Relaxed surfaces of CdGeAs2 (I-42d)

Miller indices refer to the conventional cell with roughly a = 6.0 Å, c = 11.2 Å. A slab's termination, or an adsorbate's site, needn't be the most stable one. Unless it was free, the lattice is the bulk crystal's, which may come from another functional.

A (114) slab (20 As, 10 Cd and 10 Ge atoms), relaxed in r2SCAN+rVV10 with the first 16 atoms held:
40
Lattice="8.4249 0 0 4.2125 10.1264 0 0 0 25.0297" pbc="T T F"
As 1.987 2.437 10.696
As 6.438 2.239 10.828
Cd 6.319 9.933 10.762
Ge 10.531 9.933 10.762
Cd 4.212 3.117 11.931
Ge 8.425 3.117 11.931
As 4.332 5.748 11.864
As 8.305 5.549 11.997
As 10.412 9.059 13.033
Ge 6.319 6.428 13.099
Cd 10.531 6.428 13.099
As 6.438 8.86 13.165
As 8.544 2.243 14.201
As 4.093 2.045 14.334
Cd 4.212 9.739 14.268
Ge 8.425 9.739 14.268
As 8.623 2.959 6.897
As 3.926 2.654 7.101
Ge 5.042 0.728 7.761
Cd 7.909 0.673 7.8
As 6.153 6.099 8.106
As 10.675 5.823 8.312
Cd 6.313 3.492 8.373
Ge 1.965 3.407 8.465
Ge 4.249 6.497 9.524
Cd 8.384 6.542 9.467
As 8.548 9.314 9.507
As 4.102 8.994 9.662
As 6.227 5.56 15.409
Ge 2.046 2.886 15.485
Cd 6.32 2.91 15.468
As 2.419 5.306 15.485
Cd 8.589 6.361 16.132
As 8.753 8.979 16.618
As 4.374 8.435 16.651
Ge 4.319 5.949 16.959
Ge 11.006 9.881 17.13
Cd 6.407 10.015 17.308
As 7.288 1.972 17.815
As 1.319 2.267 17.802
